Relaxed structures: Ba2TaS2Se2

One point defect at a time was put into Ba2TaS2Se2: Se vacancy; S-on-Se antisite. The perfect cell has 35 atoms. Its lattice was held, and the atoms relaxed.

Ba2TaS2Se2 (I4/mmm), relaxed in r2SCAN:
{"group": "I4/mmm", "cell": {"a": 4.818, "c": 16.456}, "sites": [["Ba", "4e", 0, 0, 0.3613], ["S", "4c", 0, 0.5, 0], ["Se", "4e", 0, 0, 0.1627], ["Ta", "2a", 0, 0, 0]]}

A neutral Se vacancy in Ba2TaS2Se2 (I4/mmm), 35-atom cell, relaxed in r2SCAN:
{"group": "I4", "cell": {"a": 10.774, "c": 16.456}, "sites": [["Ba", "2a", 0, 0, 0.0301], ["Ba", "2a", 0, 0, 0.7645], ["Ba", "8c", 0.1017, 0.6951, 0.5384], ["Ba", "8c", 0.1047, 0.6865, 0.2623], ["S", "4b", 0, 0.5, 0.401], ["S", "8c", 0.0981, 0.2007, 0.8997], ["S", "8c", 0.0995, 0.1963, 0.3964], ["Se", "2a", 0, 0, 0.5688], ["Se", "8c", 0.1021, 0.7023, 0.0647], ["Se", "8c", 0.1037, 0.6988, 0.7356], ["Ta", "2a", 0, 0, 0.4171], ["Ta", "8c", 0.1044, 0.7007, 0.8985]]}

A neutral Se vacancy in Ba2TaS2Se2 (I4/mmm), 35-atom cell, relaxed in PBEsol:
{"group": "I4", "cell": {"a": 10.672, "c": 16.132}, "sites": [["Ba", "2a", 0, 0, 0.0298], ["Ba", "2a", 0, 0, 0.7663], ["Ba", "8c", 0.1016, 0.6951, 0.5371], ["Ba", "8c", 0.1051, 0.6851, 0.263], ["S", "4b", 0, 0.5, 0.401], ["S", "8c", 0.0981, 0.2005, 0.8999], ["S", "8c", 0.0993, 0.1962, 0.3957], ["Se", "2a", 0, 0, 0.5713], ["Se", "8c", 0.1029, 0.7017, 0.0657], ["Se", "8c", 0.1041, 0.6992, 0.7341], ["Ta", "2a", 0, 0, 0.4185], ["Ta", "8c", 0.1034, 0.7007, 0.8985]]}

A neutral Se vacancy in Ba2TaS2Se2 (I4/mmm), 35-atom cell, relaxed in r2SCAN+rVV10:
{"group": "I4", "cell": {"a": 10.731, "c": 16.346}, "sites": [["Ba", "2a", 0, 0, 0.0319], ["Ba", "2a", 0, 0, 0.7644], ["Ba", "8c", 0.1012, 0.696, 0.5383], ["Ba", "8c", 0.1041, 0.6878, 0.2622], ["S", "4b", 0, 0.5, 0.401], ["S", "8c", 0.0982, 0.2005, 0.9], ["S", "8c", 0.0996, 0.1966, 0.3962], ["Se", "2a", 0, 0, 0.5689], ["Se", "8c", 0.1018, 0.7019, 0.0652], ["Se", "8c", 0.103, 0.6991, 0.7351], ["Ta", "2a", 0, 0, 0.4155], ["Ta", "8c", 0.1044, 0.7008, 0.8985]]}

A neutral S-on-Se antisite in Ba2TaS2Se2 (I4/mmm), 35-atom cell, relaxed in r2SCAN:
{"group": "I4", "cell": {"a": 10.774, "c": 16.456}, "sites": [["Ba", "2a", 0, 0, 0.0424], ["Ba", "2a", 0, 0, 0.7602], ["Ba", "8c", 0.0992, 0.7012, 0.5386], ["Ba", "8c", 0.0997, 0.7008, 0.2614], ["S", "2a", 0, 0, 0.2426], ["S", "4b", 0, 0.5, 0.4006], ["S", "8c", 0.1, 0.1995, 0.9002], ["S", "8c", 0.1001, 0.2002, 0.3989], ["Se", "2a", 0, 0, 0.5607], ["Se", "8c", 0.0998, 0.6998, 0.7373], ["Se", "8c", 0.1004, 0.7008, 0.0631], ["Ta", "2a", 0, 0, 0.3939], ["Ta", "8c", 0.0988, 0.7005, 0.9003]]}

A neutral S-on-Se antisite in Ba2TaS2Se2 (I4/mmm), 35-atom cell, relaxed in PBEsol:
{"group": "I4", "cell": {"a": 10.672, "c": 16.132}, "sites": [["Ba", "2a", 0, 0, 0.0421], ["Ba", "2a", 0, 0, 0.7612], ["Ba", "8c", 0.0992, 0.7013, 0.5376], ["Ba", "8c", 0.0997, 0.7009, 0.2623], ["S", "2a", 0, 0, 0.2405], ["S", "4b", 0, 0.5, 0.4006], ["S", "8c", 0.1, 0.1995, 0.9003], ["S", "8c", 0.1001, 0.2002, 0.3988], ["Se", "2a", 0, 0, 0.5618], ["Se", "8c", 0.0996, 0.6998, 0.7359], ["Se", "8c", 0.1004, 0.7005, 0.0645], ["Ta", "2a", 0, 0, 0.3938], ["Ta", "8c", 0.0991, 0.7004, 0.9003]]}

A neutral S-on-Se antisite in Ba2TaS2Se2 (I4/mmm), 35-atom cell, relaxed in r2SCAN+rVV10:
{"group": "I4", "cell": {"a": 10.731, "c": 16.346}, "sites": [["Ba", "2a", 0, 0, 0.0427], ["Ba", "2a", 0, 0, 0.7603], ["Ba", "8c", 0.0992, 0.7011, 0.5386], ["Ba", "8c", 0.0997, 0.7009, 0.2614], ["S", "2a", 0, 0, 0.2416], ["S", "4b", 0, 0.5, 0.4005], ["S", "8c", 0.1, 0.1995, 0.9003], ["S", "8c", 0.1001, 0.2002, 0.3989], ["Se", "2a", 0, 0, 0.5613], ["Se", "8c", 0.0997, 0.6998, 0.7366], ["Se", "8c", 0.1004, 0.7007, 0.0638], ["Ta", "2a", 0, 0, 0.394], ["Ta", "8c", 0.0989, 0.7004, 0.9003]]}
